Relaxed structures: Im-3m Cr(100) on P4/nmm AgLaOS(001)

2 cells of Cr(100) on 1 of AgLaOS(001), with [01-1] along [100]; the film is strained by −2.9% and −2.9% in the plane and +3.2% along its normal. The learned potential PET-MAD placed the film on the substrate, for up to three pairs of terminations. DFT then relaxed up to 6 Å on each side of the interface, with the rest of the substrate held and the rest of the film rigid, and the same atoms of each slab alone.

The interface (Ag4Cr16La4O4S4), relaxed in r2SCAN+rVV10:
32
Lattice="4.0521 0 0 0 4.0521 0 0 0 43.2" pbc="T T F"
Ag 0.002 4.048 6.738
S 4.042 2.021 7.941
La 2.024 4.052 9.59
O 2.026 2.026 10.807
O 4.051 4.051 10.781
La 0 2.026 12.036
S 2.026 0 13.572
Ag 0 0 15.309
Ag 2.026 2.026 15.309
S 0 2.026 17.047
La 2.026 0 18.583
O 0 0 19.805
O 2.026 2.026 19.828
La 0 2.026 21.049
S 2.026 4.051 22.653
Ag 2.018 2.025 24.046
Cr 2.018 4.051 25.841
Cr 4.044 2.025 25.903
Cr 2.017 2.025 27.32
Cr 4.043 4.051 27.34
Cr 4.043 2.025 28.837
Cr 2.017 4.051 28.831
Cr 2.017 2.025 30.314
Cr 4.043 4.051 30.323
Cr 4.043 2.025 31.795
Cr 2.017 4.051 31.795
Cr 2.017 2.025 33.317
Cr 4.043 4.051 33.317
Cr 4.043 2.025 34.84
Cr 2.017 4.051 34.84
Cr 2.017 2.025 36.362
Cr 4.043 4.051 36.362

The strained slab of Im-3m Cr(100) alone (Cr16), relaxed in r2SCAN+rVV10:
16
Lattice="4.0521 0 0 0 4.0521 0 0 0 24" pbc="T T F"
Cr 4.044 2.024 6.779
Cr 2.018 4.05 6.779
Cr 2.018 2.024 8.272
Cr 4.044 4.05 8.272
Cr 4.044 2.024 9.78
Cr 2.018 4.05 9.78
Cr 2.018 2.024 11.273
Cr 4.044 4.05 11.273
Cr 4.044 2.024 12.761
Cr 2.018 4.05 12.761
Cr 2.018 2.024 14.284
Cr 4.044 4.05 14.284
Cr 4.044 2.024 15.806
Cr 2.018 4.05 15.806
Cr 2.018 2.024 17.328
Cr 4.044 4.05 17.328
